Relaxed surfaces of PrCuS2 (P21/c)

Miller indices refer to the conventional cell with roughly a = 6.6 Å, b = 7.2 Å, c = 6.9 Å, beta = 98.7°. A slab's termination, or an adsorbate's site, needn't be the most stable one. Unless it was free, the lattice is the bulk crystal's, which may come from another functional.

A (102) slab (16 Cu, 16 Pr and 32 S atoms), relaxed in r2SCAN:
64
Lattice="7.2417 0 0 0 15.6429 0 0 0 25.9898" pbc="T T F"
S 1.856 1.327 8.268
S 2.847 5.4 8.349
S 1.765 9.148 8.268
S 0.774 13.222 8.349
Pr 0.51 3.776 8.498
Pr 3.111 11.598 8.498
S 5.313 2.409 8.681
S 5.549 10.231 8.681
Cu 1.199 6.988 8.79
Cu 2.422 14.81 8.79
S 6.365 6.184 9.141
S 4.497 14.005 9.141
Pr 6.803 0.047 9.349
Pr 4.059 7.868 9.349
Cu 4.759 4.505 9.462
Cu 6.103 12.326 9.462
Pr 3.318 1.882 10.734
Cu 2.544 5.097 10.667
Pr 0.303 9.704 10.734
Cu 1.077 12.918 10.667
S 0.899 3.472 11.237
S 2.722 11.293 11.237
S 1.97 7.323 11.314
S 1.651 15.144 11.314
S 5.583 0.545 11.829
S 5.279 8.367 11.829
S 4.46 4.281 11.936
S 6.403 12.102 11.936
Pr 6.829 5.918 12.126
Pr 4.034 13.74 12.126
Cu 6.102 2.715 12.392
Cu 4.76 10.537 12.392
Cu 1.14 3.191 13.597
Cu 2.481 11.012 13.597
Pr 3.208 7.809 13.863
Pr 0.413 15.631 13.863
S 2.782 1.625 14.054
S 0.839 9.447 14.054
S 1.658 5.361 14.161
S 1.962 13.182 14.161
S 5.591 6.405 14.676
S 5.272 14.226 14.676
S 6.343 2.434 14.753
S 4.519 10.256 14.753
Cu 4.698 0.809 15.323
Pr 3.924 4.024 15.256
Cu 6.164 8.631 15.323
Pr 6.939 11.845 15.256
Cu 2.482 1.401 16.528
Cu 1.139 9.223 16.528
Pr 0.438 5.86 16.641
Pr 3.182 13.681 16.641
S 2.744 7.544 16.849
S 0.877 15.365 16.849
Cu 4.819 6.739 17.2
Cu 6.043 14.561 17.2
S 1.929 3.497 17.309
S 1.692 11.318 17.309
Pr 6.732 2.13 17.492
Pr 4.131 9.951 17.492
S 4.394 0.506 17.641
S 6.468 8.327 17.641
S 5.386 4.579 17.722
S 5.476 12.401 17.722

A (11-1) slab (12 Cu, 12 Pr and 24 S atoms), relaxed in r2SCAN:
48
Lattice="8.8533 0 0 -4.1734 8.8395 0 0 0 27.4125" pbc="T T F"
S -1.608 4.442 7.846
S 2.085 3.274 8.138
S 5.071 1.402 8.77
Cu 7.028 2.475 8.837
Pr 4.553 4.334 8.823
S 5.038 7.299 8.779
Cu -1.81 6.32 9.027
Pr 2.278 0.721 9.325
Pr 2.54 8.267 9.894
Pr 0.304 4.386 10.015
S -0.287 1.6 10.183
S -0.335 7.273 10.385
S 2.802 5.566 10.868
Cu 4.99 1.932 11.05
Cu 5.198 6.39 10.983
S 5.984 4.144 11.337
S 2.763 1.687 11.937
Cu 3.804 3.902 12.183
Cu -1.37 8.134 12.311
S 6.179 0.43 12.408
S 5.192 7.585 12.921
Pr -0.108 1.57 13.039
S 0.366 4.35 13.062
Pr 2.188 6.557 13.525
Pr -2.188 5.309 13.888
Pr 4.282 1.456 14.373
S -0.366 7.515 14.351
S 3.661 4.28 14.492
S 6.847 2.596 15.004
Cu 1.37 3.731 15.101
Cu 5.05 7.963 15.229
S 1.411 1.338 15.475
S 2.869 7.722 16.076
Cu 8.037 1.094 16.363
Cu 3.655 5.476 16.429
S -2.802 6.299 16.545
S 0.335 4.593 17.028
S 4.46 1.426 17.23
Pr -0.304 7.479 17.398
Pr 6.313 3.598 17.519
Pr 1.896 2.304 18.088
Cu 1.81 5.545 18.386
Cu 5.998 0.551 18.575
S 7.955 1.624 18.643
S 3.815 4.566 18.634
Pr 4.3 7.531 18.59
S -2.085 8.592 19.275
S 1.608 7.423 19.566

A (011) slab (12 Cu, 12 Pr and 24 S atoms), relaxed in r2SCAN:
48
Lattice="6.566 0 0 -0.9388 9.9578 0 0 0 29.4127" pbc="T T F"
S 3.436 7.328 8.004
S 0.005 9.082 8.122
S 6.07 4.077 8.304
Cu 2.205 9.164 8.416
Pr 1.399 1.882 8.638
Cu 4.278 5.495 9
Pr 1.018 6.402 9.06
S 4.018 1.103 9.242
S 2.554 4.319 10.298
Pr 4.642 8.792 10.306
Pr 5.143 3.279 10.965
S 0.592 1.138 11.094
S 5.488 6.166 11.086
Cu 2.874 0.641 11.191
S 2.009 8.075 11.446
Cu 3.236 6.127 11.759
Cu 2.357 3.897 12.681
S 3.592 1.917 13.043
S 0.12 3.775 13.324
S 5.048 8.779 13.322
Cu 2.81 9.376 13.276
Pr 0.487 6.663 13.478
Pr 0.979 1.133 14.005
S 3.114 5.667 14.174
S 1.574 8.982 15.239
Pr 4.649 3.559 15.408
Pr 4.202 7.986 15.935
S 5.507 0.916 16.089
Cu 1.878 5.273 16.137
S -0.36 5.87 16.091
S 2.035 2.774 16.37
Cu 3.27 0.795 16.732
Cu 1.453 8.522 17.654
S 2.679 6.574 17.966
Cu 2.754 4.05 18.222
S 5.036 3.553 18.319
S -0.799 8.483 18.326
Pr 0.484 1.413 18.448
S 3.073 0.372 19.114
Pr 0.046 5.857 19.106
S 1.61 3.589 20.171
Pr 3.67 8.247 20.353
Cu 0.41 9.154 20.413
Pr 4.228 2.81 20.774
Cu 2.484 5.485 20.997
S 6.123 0.615 21.109
S 4.684 5.568 21.291
S 1.252 7.321 21.409

A (111) slab (12 Cu, 12 Pr and 24 S atoms), relaxed in r2SCAN:
48
Lattice="9.7752 0 0 4.7342 8.8105 0 0 0 27.0528" pbc="T T F"
S 4.417 7.513 7.951
S 10.667 6.36 8.399
S 7.649 2.366 8.713
S 2.997 0.048 8.815
Cu 6.276 7.021 9.062
Pr 5.827 0.095 9.444
Pr 9.966 0.91 9.522
Pr 3.272 5.854 9.841
Pr 8.918 4.835 9.904
Cu 6.242 3.195 10.212
S 11.417 3.403 10.217
Cu 3.091 1.651 10.479
S 6.14 5.394 10.598
Cu 7.713 7.863 10.897
S 12.836 8.416 11.144
S 5.04 1.885 11.608
S 9.553 6.918 11.802
S 1.606 0.435 12.181
Cu 6.925 0.966 12.546
S 8.425 3.23 12.509
S 3.209 5.403 12.755
Pr 11.247 3.161 13.149
Pr 5.751 4.067 13.346
Cu 8.751 5.373 13.376
Cu 11.124 6.507 13.677
Pr 4.348 7.813 13.706
Pr 8.627 8.719 13.903
S 6.89 6.477 14.298
Cu 8.215 2.104 14.507
S 11.449 8.65 14.544
S 3.758 2.634 14.872
S 10.321 4.962 15.251
S 10.1 1.184 15.445
S 7.038 3.464 15.909
Cu 2.386 4.017 16.156
S 3.959 6.486 16.455
Cu 2.274 1.419 16.573
S 8.457 8.477 16.835
Cu 13.632 8.685 16.84
Pr 10.957 7.045 17.149
Pr 6.827 6.026 17.212
Pr 5.174 2.16 17.531
Pr 9.313 2.974 17.609
Cu 3.823 4.859 17.991
S 2.368 3.021 18.238
S 7.491 0.704 18.339
S 9.207 5.52 18.654
S 5.682 4.367 19.102
